Relaxed structures: Cmcm NiB(110) on P63/mmc K3Sb(0001)

8 cells of NiB(110) on 3 of K3Sb(0001), with [001] along [11-20]; the film is strained by +1.9% and −0.4% in the plane and −0.6% along its normal. The learned potential PET-MAD placed the film on the substrate, for up to three pairs of terminations. DFT then relaxed up to 6 Å on each side of the interface, with the rest of the substrate held and the rest of the film rigid, and the same atoms of each slab alone.

The interface (64 B, 45 K, 64 Ni and 15 Sb atoms), relaxed in r2SCAN+rVV10:
188
Lattice="6.0301 0 0 -3.015 15.6666 0 0 0 50.4" pbc="T T F"
K 0.003 3.482 6.947
K 3.018 8.704 6.947
K 0.003 13.926 6.947
Sb 3.023 1.746 8.68
K 3.019 5.22 8.734
Sb 0.008 6.968 8.68
K 0.004 10.442 8.734
Sb 3.023 12.19 8.68
K -3.011 15.664 8.734
K -0.009 3.477 10.516
K 3.006 8.699 10.516
K -0.009 13.921 10.516
K 3.015 1.741 12.291
K 0 6.963 12.291
K 3.015 12.185 12.291
K 0 0 14.076
Sb 0 3.482 14.076
K 3.015 5.222 14.076
Sb 3.015 8.704 14.076
K 0 10.444 14.076
Sb 0 13.926 14.076
K 3.015 1.741 15.861
K 0 6.963 15.861
K 3.015 12.185 15.861
K 0 3.482 17.637
K 3.015 8.704 17.637
K 0 13.926 17.637
K 0 0 19.422
Sb 3.015 1.741 19.422
K 3.015 5.222 19.422
Sb 0 6.963 19.422
K 0 10.444 19.422
Sb 3.015 12.185 19.422
K 0 3.482 21.208
K 3.015 8.704 21.208
K 0 13.926 21.208
K 3.015 1.741 22.983
K 0 6.963 22.983
K 3.015 12.185 22.983
K 0 0 24.769
Sb 0 3.482 24.769
K 3.015 5.222 24.769
Sb 3.015 8.704 24.769
K 0 10.444 24.769
Sb 0 13.926 24.769
K 3.015 1.741 26.554
K 0 6.963 26.554
K 3.015 12.185 26.554
K 0.146 14.25 28.333
K 0 3.416 28.374
K 3.011 8.184 28.35
Sb 3.002 1.678 29.977
Sb 0.002 6.946 30.008
K 3.027 5.018 30.911
K -0.04 10.327 31.321
K -0.018 0.14 31.38
K 0.023 3.543 31.917
K -0.023 14.574 31.947
K 3.04 8.156 32.001
Sb 2.939 12.197 32.125
B 1.843 10.988 33.997
Ni 1.446 12.917 34.098
Ni -1.487 12.955 34.08
Ni 1.513 1.209 34.177
Ni 4.534 1.2 34.175
Ni 1.633 5.166 34.232
Ni 4.467 5.16 34.224
Ni -1.152 9.131 34.309
Ni 1.357 9.116 34.307
B 0.156 10.698 34.284
B 3.058 6.429 34.504
B 1.535 3.183 34.648
B 4.527 3.177 34.647
B -1.488 11.031 34.578
B -1.506 14.907 34.649
B 1.485 14.883 34.646
B 1.505 7.131 34.684
B 4.619 7.134 34.654
B 0.012 2.285 34.757
B 3.101 10.015 34.823
B 3.028 2.243 34.854
B 0.037 6.12 34.909
B 3.006 13.942 34.868
B -0.015 13.994 34.917
Ni 0.024 4.134 35.748
Ni 3.081 8.101 35.721
Ni 0 0.166 35.757
Ni 3.02 0.209 35.792
Ni 3.04 4.053 35.829
Ni 3.031 11.921 35.764
Ni 0.051 7.929 35.904
Ni -0.037 12.01 35.855
Ni 1.502 2.147 36.617
Ni 4.553 2.146 36.618
Ni 4.542 6.058 36.645
Ni -1.532 13.919 36.61
Ni 1.531 13.895 36.599
Ni 1.53 6.052 36.656
Ni -1.533 9.997 36.653
Ni 1.564 9.979 36.658
B 1.511 0.216 37.329
B 4.532 0.209 37.326
B 1.523 4.12 37.333
B 4.544 4.122 37.332
B -1.494 8.044 37.334
B 1.552 8.043 37.336
B -1.507 11.967 37.327
B 1.513 11.952 37.292
B 0.016 3.197 37.683
B 3.032 3.172 37.695
B 0.024 7.085 37.736
B 3.041 7.105 37.669
B 0.016 10.996 37.663
B 3.019 11.03 37.688
B 0.008 14.943 37.683
B 3.02 14.95 37.686
Ni 3.028 1.246 38.487
Ni 0.012 1.25 38.49
Ni 0.014 5.155 38.507
Ni 3.035 5.16 38.483
Ni 0.01 9.078 38.483
Ni 3.036 9.075 38.505
Ni 0.012 12.985 38.464
Ni 3.02 12.993 38.483
Ni 1.522 3.181 39.257
Ni 4.537 3.181 39.257
Ni 1.522 7.098 39.257
Ni 4.537 7.098 39.257
Ni -1.493 11.014 39.257
Ni 1.522 11.014 39.257
Ni -1.493 14.931 39.257
Ni 1.522 14.931 39.257
B 1.519 1.239 40.014
B 4.534 1.239 40.014
B 1.519 5.156 40.014
B 4.534 5.156 40.014
B -1.496 9.072 40.014
B 1.519 9.072 40.014
B -1.496 12.989 40.014
B 1.519 12.989 40.014
B 0.012 0.296 40.38
B 3.027 0.296 40.38
B 0.012 4.213 40.38
B 3.027 4.213 40.38
B 0.012 8.13 40.38
B 3.027 8.13 40.38
B 0.012 12.046 40.38
B 3.027 12.046 40.38
Ni 0.013 2.261 41.092
Ni 3.028 2.261 41.092
Ni 0.013 6.178 41.092
Ni 3.028 6.178 41.092
Ni 0.013 10.094 41.092
Ni 3.028 10.094 41.092
Ni 0.013 14.011 41.092
Ni 3.028 14.011 41.092
Ni 1.523 0.338 41.904
Ni 4.538 0.338 41.904
Ni 1.523 4.255 41.904
Ni 4.538 4.255 41.904
Ni -1.492 8.171 41.904
Ni 1.523 8.171 41.904
Ni -1.492 12.088 41.904
Ni 1.523 12.088 41.904
B 1.521 2.207 42.848
B 4.536 2.207 42.848
B 1.521 6.124 42.848
B 4.536 6.124 42.848
B -1.494 10.04 42.848
B 1.521 10.04 42.848
B -1.494 13.957 42.848
B 1.521 13.957 42.848
B 0.013 1.281 43.052
B 3.028 1.281 43.052
B 0.013 5.197 43.052
B 3.028 5.197 43.052
B 0.013 9.114 43.052
B 3.028 9.114 43.052
B 0.013 13.03 43.052
B 3.028 13.03 43.052
Ni 0.015 3.25 43.529
Ni 3.03 3.25 43.529
Ni 0.015 7.167 43.529
Ni 3.03 7.167 43.529
Ni 0.015 11.084 43.529
Ni 3.03 11.084 43.529
Ni 0.015 15 43.529
Ni 3.03 15 43.529

The strained slab of Cmcm NiB(110) alone (64 B and 64 Ni atoms), relaxed in r2SCAN+rVV10:
128
Lattice="6.0301 0 0 -3.015 15.6666 0 0 0 22.4" pbc="T T F"
Ni 1.538 1.235 6.526
Ni 4.553 1.235 6.526
Ni 1.538 5.152 6.526
Ni 4.553 5.152 6.526
Ni -1.478 9.068 6.526
Ni 1.539 9.068 6.526
Ni -1.478 12.985 6.526
Ni 1.539 12.985 6.526
B 1.539 3.199 6.99
B 4.553 3.199 6.99
B 1.538 7.116 6.99
B 4.554 7.116 6.99
B -1.476 11.032 6.99
B 1.537 11.032 6.99
B -1.476 14.949 6.99
B 1.537 14.949 6.99
B 0.031 2.326 7.085
B 3.046 2.325 7.087
B 0.031 6.241 7.087
B 3.046 6.242 7.085
B 0.031 10.156 7.09
B 3.046 10.161 7.082
B 0.031 14.072 7.091
B 3.046 14.079 7.081
Ni 0.031 0.211 8.12
Ni 3.046 0.211 8.12
Ni 0.031 4.128 8.12
Ni 3.046 4.128 8.12
Ni 0.031 8.045 8.12
Ni 3.046 8.044 8.121
Ni 0.031 11.962 8.12
Ni 3.046 11.96 8.121
Ni 1.539 2.195 8.969
Ni 4.554 2.195 8.969
Ni 1.538 6.112 8.969
Ni 4.554 6.112 8.969
Ni -1.475 10.028 8.969
Ni 1.538 10.028 8.969
Ni -1.476 13.945 8.969
Ni 1.538 13.945 8.969
B 1.538 0.257 9.665
B 4.554 0.257 9.665
B 1.539 4.174 9.665
B 4.554 4.174 9.665
B -1.476 8.09 9.665
B 1.539 8.09 9.665
B -1.477 12.007 9.665
B 1.539 12.007 9.665
B 0.031 3.234 10.024
B 3.046 3.234 10.024
B 0.031 7.151 10.024
B 3.046 7.151 10.024
B 0.031 11.068 10.024
B 3.046 11.067 10.024
B 0.031 14.985 10.024
B 3.046 14.984 10.024
Ni 0.031 1.29 10.828
Ni 3.046 1.291 10.828
Ni 0.031 5.207 10.828
Ni 3.046 5.207 10.828
Ni 0.031 9.124 10.829
Ni 3.046 9.124 10.828
Ni 0.031 13.04 10.829
Ni 3.046 13.04 10.828
Ni 1.54 3.228 11.592
Ni 4.555 3.228 11.592
Ni 1.54 7.145 11.592
Ni 4.555 7.145 11.592
Ni -1.475 11.062 11.592
Ni 1.54 11.062 11.592
Ni -1.475 14.978 11.592
Ni 1.54 14.978 11.592
B 1.537 1.286 12.35
B 4.552 1.286 12.35
B 1.537 5.203 12.35
B 4.552 5.203 12.35
B -1.478 9.12 12.35
B 1.537 9.12 12.35
B -1.478 13.036 12.35
B 1.537 13.036 12.35
B 0.03 0.344 12.716
B 3.045 0.344 12.716
B 0.03 4.26 12.716
B 3.045 4.26 12.716
B 0.03 8.177 12.716
B 3.045 8.177 12.716
B 0.03 12.094 12.716
B 3.045 12.094 12.716
Ni 0.031 2.308 13.428
Ni 3.046 2.308 13.428
Ni 0.031 6.225 13.428
Ni 3.046 6.225 13.428
Ni 0.031 10.141 13.428
Ni 3.046 10.141 13.428
Ni 0.031 14.058 13.428
Ni 3.046 14.058 13.428
Ni 1.541 0.385 14.24
Ni 4.556 0.385 14.24
Ni 1.541 4.302 14.24
Ni 4.556 4.302 14.24
Ni -1.474 8.218 14.24
Ni 1.541 8.218 14.24
Ni -1.474 12.135 14.24
Ni 1.541 12.135 14.24
B 1.539 2.254 15.184
B 4.554 2.254 15.184
B 1.539 6.171 15.184
B 4.554 6.171 15.184
B -1.476 10.088 15.184
B 1.539 10.088 15.184
B -1.476 14.004 15.184
B 1.539 14.004 15.184
B 0.031 1.328 15.388
B 3.046 1.328 15.388
B 0.031 5.244 15.388
B 3.046 5.244 15.388
B 0.031 9.161 15.388
B 3.046 9.161 15.388
B 0.031 13.078 15.388
B 3.046 13.078 15.388
Ni 0.033 3.298 15.865
Ni 3.048 3.298 15.865
Ni 0.033 7.214 15.865
Ni 3.048 7.214 15.865
Ni 0.033 11.131 15.865
Ni 3.048 11.131 15.865
Ni 0.033 15.048 15.865
Ni 3.048 15.048 15.865
